Relaxed crystal structures

Mg25Sn2As14 (P1), relaxed in r2SCAN+rVV10:
{"group": "P1", "cell": {"a": 10.801, "b": 10.846, "c": 10.801, "alpha": 109.47, "beta": 109.33, "gamma": 109.42}, "sites": [["Mg", "1a", 0.7651, 0.7347, 0.241], ["Mg", "1a", 0.2354, 0.7666, 0.7324], ["Mg", "1a", 0.7272, 0.2394, 0.7648], ["Mg", "1a", 0.234, 0.2718, 0.7697], ["Mg", "1a", 0.758, 0.2347, 0.2686], ["Mg", "1a", 0.2676, 0.7691, 0.2344], ["Mg", "1a", 0.9809, 0.5173, 0.251], ["Mg", "1a", 0.2522, 0.9862, 0.5194], ["Mg", "1a", 0.5171, 0.2564, 0.9876], ["Mg", "1a", -0.0003, 0.472, 0.7351], ["Mg", "1a", 0.7329, 0.0003, 0.4724], ["Mg", "1a", 0.4688, 0.7334, 0.0014], ["Mg", "1a", 0.5098, 0.7635, 0.5329], ["Mg", "1a", 0.5309, 0.513, 0.7612], ["Mg", "1a", 0.7605, 0.5342, 0.5123], ["Mg", "1a", 0.5067, 0.2314, 0.4803], ["Mg", "1a", 0.4873, 0.5098, 0.2325], ["Mg", "1a", 0.228, 0.4875, 0.5066], ["Mg", "1a", 0.7285, 0.9774, 0.9736], ["Mg", "1a", 0.9703, 0.732, 0.9757], ["Mg", "1a", 0.9776, 0.9735, 0.7335], ["Mg", "1a", 0.2653, 0.0097, 0.0163], ["Mg", "1a", 0.0047, 0.2569, 0.0023], ["Mg", "1a", -0.0002, 0.0096, 0.2583], ["Mg", "1a", 0.257, 0.2618, 0.2589], ["As", "1a", 0.0032, 0.0026, 0.0025], ["As", "1a", 0.4993, -0.0034, 0.5049], ["As", "1a", -0.0125, 0.5055, 0.4984], ["As", "1a", 0.5087, 0.5013, -0.0036], ["Sn", "1a", 0.2459, 0.5163, 0.2592], ["Sn", "1a", 0.2615, 0.2477, 0.5143], ["As", "1a", 0.5125, 0.2698, 0.2474], ["As", "1a", 0.7514, 0.4793, 0.7317], ["As", "1a", 0.7348, 0.754, 0.4819], ["As", "1a", 0.4779, 0.7365, 0.7554], ["As", "1a", 0.7338, 0.971, 0.2228], ["As", "1a", 0.2223, 0.7434, 0.9705], ["As", "1a", 0.966, 0.2221, 0.7385], ["As", "1a", 0.2474, 0.023, 0.7712], ["As", "1a", 0.7593, 0.2435, 0.0194], ["As", "1a", 0.016, 0.765, 0.2445]]}

Mg26SnAs18 (R-3m), relaxed in r2SCAN+rVV10:
{"group": "R-3m", "cell": {"a": 12.808, "c": 20.236}, "sites": [["Sn", "3a", 0, 0, 0], ["Mg", "6c", 0, 0, 0.3327], ["Mg", "18f", 0.3322, 0, 0], ["Mg", "18h", 0.1118, 0.8882, 0.2152], ["Mg", "18h", 0.4426, 0.5574, 0.2132], ["Mg", "18h", 0.7777, 0.2223, 0.2132], ["As", "18h", 0.1139, 0.8861, 0.0803], ["As", "18h", 0.444, 0.556, 0.0765], ["As", "18h", 0.778, 0.222, 0.0776]]}

Mg3AsP (P3m1), relaxed in r2SCAN+rVV10:
{"group": "P3m1", "cell": {"a": 4.194, "c": 6.615}, "sites": [["Mg", "1a", 0, 0, 0], ["Mg", "1b", "1/3", "2/3", 0.6522], ["Mg", "1c", "2/3", "1/3", 0.3651], ["As", "1b", "1/3", "2/3", 0.2319], ["P", "1c", "2/3", "1/3", 0.7646]]}

Mg3As2 (C2/m), relaxed in r2SCAN+rVV10:
{"group": "C2/m", "cell": {"a": 16.123, "b": 4.111, "c": 9.951, "beta": 100.63}, "sites": [["As", "4i", 0.6334, 0, 0.484], ["As", "4i", 0.6895, 0, 0.1436], ["As", "4i", 0.9666, 0, 0.179], ["Mg", "4i", 0.1267, 0, 0.2844], ["Mg", "4i", 0.8233, 0, 0.0243], ["Mg", "4i", 0.7948, 0, 0.3787], ["Mg", "4i", 0.4705, 0, 0.3389], ["Mg", "2b", 0, 0.5, 0]]}

SnAs (P63/mmc), relaxed in r2SCAN+rVV10:
{"group": "P6_3/mmc", "cell": {"a": 4.042, "c": 16.57}, "sites": [["Sn", "4f", "1/3", "2/3", 0.1642], ["As", "4f", "1/3", "2/3", 0.5905]]}

SnAs (C2/m), relaxed in r2SCAN+rVV10:
{"group": "C2/m", "cell": {"a": 16.533, "b": 4.065, "c": 10.065, "beta": 98.27}, "sites": [["Sn", "4i", 0.073, 0, 0.0942], ["Sn", "4i", 0.6245, 0, 0.4348], ["Sn", "4i", 0.7548, 0, 0.2797], ["As", "4i", 0.0302, 0, 0.3404], ["As", "4i", 0.6663, 0, 0.0392], ["As", "4i", 0.6417, 0, 0.7004]]}
